Relaxed crystal structures

Cs6SeI4 (R-3c), relaxed in r2SCAN+rVV10:
{"group": "R-3c", "cell": {"a": 14.617, "c": 18.734}, "sites": [["Cs", "36f", 0.0339, 0.2008, 0.3945], ["Se", "6b", 0, 0, 0], ["I", "6a", 0, 0, 0.25], ["I", "18e", 0.3839, 0, 0.25]]}

Cs4MgF6 (R-3c), relaxed in r2SCAN+rVV10:
{"group": "R-3c", "cell": {"a": 10.819, "c": 13.977}, "sites": [["Cs", "6a", 0, 0, 0.25], ["Cs", "18e", 0.3587, 0, 0.25], ["Mg", "6b", 0, 0, 0], ["F", "36f", 0.0133, 0.1595, 0.4163]]}

Cs6OCl4 (R-3c), relaxed in r2SCAN+rVV10:
{"group": "R-3c", "cell": {"a": 13.091, "c": 16.623}, "sites": [["Cs", "36f", 0.0334, 0.1907, 0.4008], ["O", "6b", 0, 0, 0], ["Cl", "6a", 0, 0, 0.25], ["Cl", "18e", 0.3834, 0, 0.25]]}

Cs6SeCl4 (R-3c), relaxed in r2SCAN+rVV10:
{"group": "R-3c", "cell": {"a": 13.692, "c": 17.018}, "sites": [["Cs", "36f", 0.0341, 0.2066, 0.3856], ["Se", "6b", 0, 0, 0], ["Cl", "6a", 0, 0, 0.25], ["Cl", "18e", 0.3911, 0, 0.25]]}

K4CaBr6 (R-3c), relaxed in r2SCAN+rVV10:
{"group": "R-3c", "cell": {"a": 12.746, "c": 15.639}, "sites": [["K", "6a", 0, 0, 0.25], ["K", "18e", 0.3791, 0, 0.25], ["Ca", "6b", 0, 0, 0], ["Br", "36f", 0.033, 0.1972, 0.3936]]}

K4MgF6 (R-3c), relaxed in r2SCAN+rVV10:
{"group": "R-3c", "cell": {"a": 9.89, "c": 12.467}, "sites": [["K", "6a", 0, 0, 0.25], ["K", "18e", 0.3623, 0, 0.25], ["Mg", "6b", 0, 0, 0], ["F", "36f", 0.0221, 0.1752, 0.4066]]}

Rb6OBr4 (R-3c), relaxed in r2SCAN+rVV10:
{"group": "R-3c", "cell": {"a": 12.864, "c": 16.465}, "sites": [["Rb", "36f", 0.0253, 0.1823, 0.4041], ["O", "6b", 0, 0, 0], ["Br", "6a", 0, 0, 0.25], ["Br", "18e", 0.3711, 0, 0.25]]}

Cs6OBr4 (R-3c), relaxed in r2SCAN+rVV10:
{"group": "R-3c", "cell": {"a": 13.503, "c": 17.345}, "sites": [["Cs", "36f", 0.0284, 0.1851, 0.4041], ["O", "6b", 0, 0, 0], ["Br", "6a", 0, 0, 0.25], ["Br", "18e", 0.3761, 0, 0.25]]}

Cs6SI4 (R-3c), relaxed in r2SCAN+rVV10:
{"group": "R-3c", "cell": {"a": 14.526, "c": 18.663}, "sites": [["Cs", "36f", 0.0317, 0.1965, 0.3973], ["S", "6b", 0, 0, 0], ["I", "6a", 0, 0, 0.25], ["I", "18e", 0.3813, 0, 0.25]]}

Cs4SrBr6 (R-3c), relaxed in r2SCAN+rVV10:
{"group": "R-3c", "cell": {"a": 13.642, "c": 17.312}, "sites": [["Cs", "6a", 0, 0, 0.25], ["Cs", "18e", 0.3737, 0, 0.25], ["Sr", "6b", 0, 0, 0], ["Br", "36f", 0.0283, 0.1935, 0.3983]]}

Rb4BaI6 (R-3c), relaxed in r2SCAN+rVV10:
{"group": "R-3c", "cell": {"a": 14.397, "c": 17.604}, "sites": [["Rb", "6a", 0, 0, 0.25], ["Rb", "18e", 0.385, 0, 0.25], ["Ba", "6b", 0, 0, 0], ["I", "36f", 0.0337, 0.2045, 0.3881]]}

K4SrI6 (R-3c), relaxed in r2SCAN+rVV10:
{"group": "R-3c", "cell": {"a": 13.955, "c": 16.822}, "sites": [["K", "6a", 0, 0, 0.25], ["K", "18e", 0.3853, 0, 0.25], ["Sr", "6b", 0, 0, 0], ["I", "36f", 0.0336, 0.2019, 0.3885]]}
